Relaxed point defects in CdZn2F6 (Pbcn)

Each is one defect in a periodic cell, named by the atoms that it adds and removes. Nearby atoms may have rearranged, and its site needn't be the most stable one. Unless it was free, the lattice is the bulk crystal's, which may come from another functional.

Al in place of one Zn atom (AlCd16F96Zn31, charge +1), relaxed in r2SCAN:
144
Lattice="0 -11.1707 0 0 -5.5853 10.5571 -14.7882 0 0" pbc="T T T"
F -6.171 -8.717 0.087
F -8.916 -7.941 0.135
F -1.316 -5.975 0.07
F -6.093 -3.161 0.094
F -1.301 -0.368 0.075
F -8.824 -10.457 0.409
F -13.528 -7.873 0.368
F -8.614 -5.059 0.366
F -13.54 -2.303 0.359
F -3.551 -10.496 0.762
F -3.907 -7.708 0.78
F -3.54 -4.917 0.771
F -3.858 -2.111 0.765
Al -9.94 -9.213 1.013
Zn -12.291 -6.499 0.998
Zn -9.909 -3.724 1.01
Zn -12.251 -0.968 0.978
Cd -0.012 -9.572 1.296
Cd -7.312 -6.743 1.279
Cd -0.021 -3.996 1.31
Cd -7.398 -1.234 1.335
Zn -4.9 -9.325 1.616
Zn -2.529 -6.534 1.618
Zn -4.855 -3.72 1.634
Zn -2.513 -0.936 1.621
F -11.087 -10.357 1.777
F -10.909 -7.798 1.758
F -11.215 -4.948 1.873
F -10.91 -2.093 1.875
F -6.187 -10.677 2.211
F -1.274 -7.905 2.245
F -6.106 -5.098 2.272
F -1.249 -2.297 2.251
F -8.915 -8.923 2.49
F -13.334 -11.564 2.576
F -13.44 -5.985 2.581
F -8.73 -3.213 2.605
F -1.277 -10.794 2.711
F -6.166 -8.035 2.739
F -1.309 -5.212 2.705
F -6.076 -2.412 2.718
F -8.641 -11.68 3.025
F -13.497 -8.859 2.985
F -8.637 -6.15 2.985
F -13.512 -3.268 2.995
F -3.533 -11.836 3.393
F -3.886 -9.06 3.393
F -3.54 -6.267 3.401
F -3.842 -3.464 3.411
Zn -9.907 -13.031 3.686
Zn -12.258 -10.215 3.656
Zn -9.928 -7.426 3.669
Zn -12.268 -4.627 3.65
Cd -14.766 -12.735 3.944
Cd -7.394 -9.946 3.95
Cd -0.005 -7.168 3.942
Cd -7.391 -4.393 3.97
Zn -4.86 -13.034 4.262
Zn -2.52 -10.234 4.252
Zn -4.873 -7.449 4.262
Zn -2.504 -4.65 4.263
F -11.22 -11.805 4.517
F -10.936 -9.025 4.497
F -11.248 -6.25 4.5
F -10.933 -3.458 4.531
F -6.115 -11.642 4.853
F -1.268 -8.859 4.871
F -6.142 -6.085 4.885
F -1.24 -3.276 4.879
F -8.679 -8.035 5.148
F -13.465 -10.776 5.201
F -13.443 -5.179 5.224
F -8.728 -13.582 5.276
F -1.305 -11.56 5.342
F -1.304 -5.975 5.348
F -6.079 -8.769 5.36
F -6.088 -3.177 5.359
F -13.523 -7.894 5.639
F -13.508 -13.476 5.651
F -8.649 -10.698 5.654
F -8.666 -5.12 5.67
F -3.523 -10.507 6.034
F -3.861 -7.712 6.044
F -3.53 -4.918 6.039
F -3.869 -13.296 6.054
Zn -12.269 -12.102 6.29
Zn -9.91 -9.335 6.278
Zn -12.283 -6.524 6.297
Zn -9.917 -3.746 6.321
Cd -7.342 -12.374 6.569
Cd -0.015 -9.592 6.578
Cd -7.389 -6.833 6.589
Cd -14.782 -4.002 6.598
Zn -2.512 -12.12 6.893
Zn -4.85 -9.325 6.897
Zn -2.526 -6.53 6.896
Zn -4.867 -3.748 6.901
F -10.911 -7.703 7.113
F -10.95 -13.301 7.181
F -11.228 -10.509 7.16
F -11.236 -4.924 7.2
F -1.258 -13.492 7.523
F -6.102 -10.704 7.513
F -1.28 -7.91 7.519
F -6.111 -5.142 7.515
F -8.712 -8.773 7.833
F -13.455 -11.557 7.855
F -13.467 -5.976 7.865
F -8.808 -14.404 7.986
F -6.115 -13.619 8.002
F -1.308 -10.794 7.988
F -6.09 -8.016 8.007
F -1.319 -5.206 7.983
F -13.494 -14.444 8.311
F -8.587 -11.694 8.323
F -13.528 -8.847 8.271
F -8.629 -6.09 8.321
F -3.887 -14.652 8.703
F -3.524 -11.857 8.677
F -3.867 -9.064 8.69
F -3.544 -6.265 8.69
Zn -12.264 -15.816 8.949
Zn -9.925 -12.979 8.914
Zn -12.279 -10.206 8.918
Zn -9.926 -7.447 8.905
Cd -7.356 -15.578 9.212
Cd -0.009 -12.74 9.22
Cd -7.352 -9.929 9.206
Cd -0.026 -7.173 9.219
Zn -2.521 -15.824 9.539
Zn -4.867 -13.029 9.527
Zn -2.525 -10.242 9.542
Zn -4.874 -7.445 9.548
F -11.253 -11.85 9.786
F -10.923 -9.054 9.784
F -11.243 -6.259 9.777
F -10.912 -14.683 10.017
F -6.092 -11.623 10.136
F -1.278 -14.434 10.155
F -1.283 -8.856 10.167
F -6.174 -6.076 10.181
F -13.42 -16.337 10.53
F -13.461 -10.748 10.488
F -8.749 -7.922 10.513

Al in place of one Zn atom (AlCd16F96Zn31, charge +1), loosely relaxed in HSE06:
144
Lattice="0 -11.1707 0 0 -5.5853 10.5571 -14.7882 0 0" pbc="T T T"
F -6.169 -8.724 0.076
F -8.912 -7.937 0.149
F -1.328 -5.979 0.059
F -6.084 -3.165 0.079
F -1.309 -0.374 0.058
F -13.54 -2.301 0.347
F -8.823 -10.451 0.409
F -13.532 -7.871 0.358
F -8.605 -5.06 0.355
F -3.554 -10.494 0.756
F -3.909 -7.704 0.769
F -3.541 -4.917 0.757
F -3.857 -2.108 0.76
Al -9.94 -9.21 1.015
Zn -12.288 -6.507 1.007
Zn -9.905 -3.738 1.017
Zn -12.251 -0.973 0.986
Cd -0.017 -9.565 1.301
Cd -7.322 -6.739 1.286
Cd -0.02 -3.991 1.313
Cd -7.398 -1.235 1.341
Zn -4.899 -9.32 1.614
Zn -2.534 -6.53 1.618
Zn -4.853 -3.722 1.627
Zn -2.51 -0.931 1.616
F -11.073 -10.362 1.78
F -10.917 -7.81 1.77
F -11.215 -4.956 1.883
F -10.916 -2.107 1.879
F -6.19 -10.672 2.22
F -1.279 -7.898 2.255
F -6.105 -5.096 2.277
F -1.25 -2.293 2.259
F -8.919 -8.938 2.498
F -13.334 -11.577 2.588
F -13.437 -6 2.596
F -8.73 -3.23 2.618
F -1.283 -10.782 2.698
F -6.165 -8.023 2.724
F -1.316 -5.198 2.691
F -6.062 -2.401 2.709
F -8.638 -11.687 3.017
F -13.496 -8.866 2.979
F -8.637 -6.154 2.981
F -13.51 -3.274 2.987
F -3.535 -11.825 3.382
F -3.882 -9.048 3.385
F -3.548 -6.256 3.396
F -3.84 -3.453 3.403
Zn -9.906 -13.038 3.685
Zn -12.257 -10.221 3.658
Zn -9.924 -7.43 3.673
Zn -12.269 -4.632 3.659
Cd -14.769 -12.744 3.945
Cd -0.011 -7.174 3.944
Cd -7.391 -9.948 3.953
Cd -7.389 -4.402 3.969
Zn -2.521 -10.225 4.243
Zn -4.851 -13.02 4.262
Zn -4.879 -7.442 4.254
Zn -2.504 -4.642 4.258
F -11.219 -11.813 4.519
F -10.936 -9.03 4.502
F -11.245 -6.255 4.508
F -10.932 -3.463 4.536
F -6.113 -11.641 4.863
F -1.269 -8.86 4.881
F -6.143 -6.084 4.895
F -1.24 -3.277 4.889
F -13.455 -10.774 5.218
F -8.685 -8.029 5.163
F -13.438 -5.175 5.241
F -8.733 -13.574 5.289
F -1.311 -11.564 5.323
F -6.071 -8.775 5.35
F -1.313 -5.98 5.331
F -6.084 -3.177 5.339
F -13.51 -13.479 5.638
F -8.647 -10.698 5.64
F -13.524 -7.896 5.628
F -8.664 -5.122 5.66
F -3.526 -10.5 6.027
F -3.86 -7.703 6.036
F -3.534 -4.915 6.031
F -3.864 -13.292 6.051
Zn -12.263 -12.12 6.293
Zn -9.912 -9.343 6.28
Zn -12.282 -6.534 6.301
Zn -9.917 -3.756 6.322
Cd -7.345 -12.366 6.57
Cd -0.015 -9.586 6.58
Cd -7.391 -6.829 6.587
Cd -14.78 -3.996 6.598
Zn -2.507 -12.111 6.885
Zn -4.848 -9.317 6.897
Zn -2.52 -6.522 6.892
Zn -4.872 -3.745 6.888
F -10.915 -7.713 7.123
F -10.948 -13.314 7.196
F -11.227 -10.522 7.166
F -11.233 -4.934 7.212
F -1.261 -13.488 7.528
F -6.098 -10.697 7.522
F -1.283 -7.905 7.527
F -6.114 -5.133 7.523
F -8.719 -8.788 7.846
F -13.448 -11.572 7.863
F -13.463 -5.993 7.878
F -8.807 -14.416 7.999
F -6.112 -13.609 7.984
F -1.312 -10.78 7.972
F -6.085 -7.999 7.997
F -1.323 -5.189 7.972
F -13.494 -14.45 8.301
F -8.579 -11.697 8.314
F -13.524 -8.856 8.264
F -8.623 -6.095 8.314
F -3.886 -14.645 8.689
F -3.531 -11.85 8.667
F -3.865 -9.046 8.687
F -3.547 -6.251 8.682
Zn -9.915 -12.975 8.923
Zn -12.279 -10.215 8.924
Zn -9.919 -7.45 8.912
Zn -12.271 -15.823 8.956
Cd -7.359 -15.581 9.214
Cd -0.015 -12.744 9.217
Cd -7.351 -9.934 9.203
Cd -0.032 -7.181 9.213
Zn -2.521 -15.812 9.535
Zn -4.872 -13.027 9.516
Zn -2.522 -10.233 9.53
Zn -4.877 -7.426 9.547
F -11.25 -11.855 9.796
F -10.924 -9.057 9.792
F -11.242 -6.264 9.786
F -10.916 -14.687 10.023
F -6.095 -11.628 10.145
F -1.279 -14.431 10.166
F -1.283 -8.855 10.178
F -6.186 -6.07 10.195
F -13.422 -16.334 10.546
F -13.453 -10.743 10.506
F -8.751 -7.915 10.532

Al in place of one Zn atom (AlCd16F96Zn31, atomic moments summing to 0.5 μB), relaxed in HSE06:
144
Lattice="0 -11.1707 0 0 -5.5853 10.5571 -14.7882 0 0" pbc="T T T"
F -6.159 -8.72 0.079
F -8.939 -7.941 0.148
F -1.318 -5.981 0.059
F -6.074 -3.164 0.083
F -1.301 -0.374 0.06
F -8.85 -10.459 0.409
F -13.541 -7.868 0.363
F -8.624 -5.073 0.353
F -13.551 -2.298 0.354
F -3.537 -10.49 0.76
F -3.886 -7.711 0.763
F -3.526 -4.912 0.765
F -3.836 -2.115 0.755
Al -9.948 -9.216 1.017
Zn -12.287 -6.505 1.005
Zn -9.901 -3.736 1.013
Zn -12.25 -0.97 0.985
Cd -0.013 -9.564 1.298
Cd -7.317 -6.736 1.281
Cd -0.018 -3.991 1.311
Cd -7.399 -1.227 1.338
Zn -4.904 -9.319 1.613
Zn -2.537 -6.531 1.617
Zn -4.859 -3.72 1.628
Zn -2.513 -0.933 1.617
F -11.1 -10.359 1.779
F -10.934 -7.816 1.77
F -11.231 -4.951 1.878
F -10.935 -2.11 1.885
F -6.17 -10.68 2.225
F -1.271 -7.896 2.254
F -6.085 -5.106 2.282
F -1.242 -2.292 2.259
F -8.937 -8.935 2.493
F -13.349 -11.574 2.584
F -13.447 -5.998 2.592
F -8.738 -3.225 2.61
F -1.276 -10.781 2.698
F -6.153 -8.023 2.73
F -1.308 -5.199 2.693
F -6.056 -2.399 2.708
F -8.658 -11.675 3.015
F -13.507 -8.868 2.983
F -8.654 -6.14 2.975
F -13.521 -3.277 2.992
F -3.52 -11.83 3.387
F -3.862 -9.043 3.379
F -3.529 -6.262 3.4
F -3.821 -3.45 3.398
Zn -9.9 -13.037 3.684
Zn -12.255 -10.22 3.657
Zn -9.921 -7.425 3.674
Zn -12.265 -4.63 3.656
Cd -14.766 -12.744 3.945
Cd -0.005 -7.174 3.944
Cd -7.394 -9.951 3.951
Cd -7.391 -4.401 3.969
Zn -2.523 -10.225 4.245
Zn -4.858 -13.023 4.259
Zn -4.882 -7.442 4.255
Zn -2.507 -4.644 4.26
F -11.236 -11.816 4.514
F -10.954 -9.022 4.505
F -11.262 -6.256 4.504
F -10.951 -3.456 4.542
F -6.094 -11.63 4.864
F -1.259 -8.864 4.879
F -6.122 -6.073 4.899
F -1.232 -3.281 4.887
F -13.465 -10.775 5.214
F -8.69 -8.033 5.156
F -13.45 -5.175 5.237
F -8.739 -13.577 5.283
F -1.305 -11.566 5.326
F -1.304 -5.982 5.334
F -6.071 -3.18 5.342
F -6.06 -8.775 5.352
F -13.519 -13.476 5.643
F -8.665 -10.71 5.64
F -13.533 -7.892 5.633
F -8.682 -5.133 5.658
F -3.846 -13.3 6.042
F -3.51 -10.5 6.031
F -3.838 -7.712 6.03
F -3.517 -4.913 6.035
Zn -12.26 -12.117 6.291
Zn -9.907 -9.34 6.279
Zn -12.279 -6.531 6.3
Zn -9.91 -3.754 6.324
Cd -7.344 -12.365 6.566
Cd -0.009 -9.589 6.579
Cd -7.392 -6.826 6.591
Cd -14.779 -3.997 6.599
Zn -2.513 -12.115 6.887
Zn -4.85 -9.317 6.898
Zn -2.525 -6.524 6.895
Zn -4.876 -3.749 6.889
F -10.935 -7.718 7.127
F -10.966 -13.315 7.199
F -11.242 -10.516 7.16
F -11.25 -4.928 7.204
F -1.252 -13.485 7.529
F -6.078 -10.708 7.524
F -1.273 -7.903 7.526
F -6.091 -5.148 7.526
F -8.724 -8.786 7.841
F -13.46 -11.572 7.861
F -13.473 -5.989 7.877
F -8.815 -14.414 7.996
F -6.103 -13.611 7.986
F -1.305 -10.783 7.976
F -6.073 -8.002 7.999
F -1.315 -5.191 7.973
F -13.503 -14.452 8.306
F -8.592 -11.684 8.312
F -13.536 -8.859 8.269
F -8.641 -6.084 8.316
F -3.865 -14.639 8.684
F -3.516 -11.855 8.671
F -3.844 -9.044 8.682
F -3.528 -6.258 8.687
Zn -9.91 -12.972 8.919
Zn -12.276 -10.215 8.921
Zn -9.917 -7.45 8.911
Zn -12.264 -15.82 8.954
Cd -7.358 -15.585 9.214
Cd -0.01 -12.745 9.22
Cd -7.349 -9.933 9.205
Cd -0.026 -7.181 9.22
Zn -2.525 -15.813 9.535
Zn -4.878 -13.027 9.516
Zn -2.527 -10.237 9.535
Zn -4.88 -7.428 9.548
F -11.266 -11.857 9.791
F -10.944 -9.052 9.796
F -11.257 -6.265 9.782
F -10.936 -14.684 10.033
F -6.074 -11.614 10.147
F -1.27 -14.435 10.164
F -1.275 -8.86 10.175
F -6.158 -6.061 10.198
F -13.43 -16.332 10.542
F -13.465 -10.745 10.502
F -8.761 -7.915 10.527
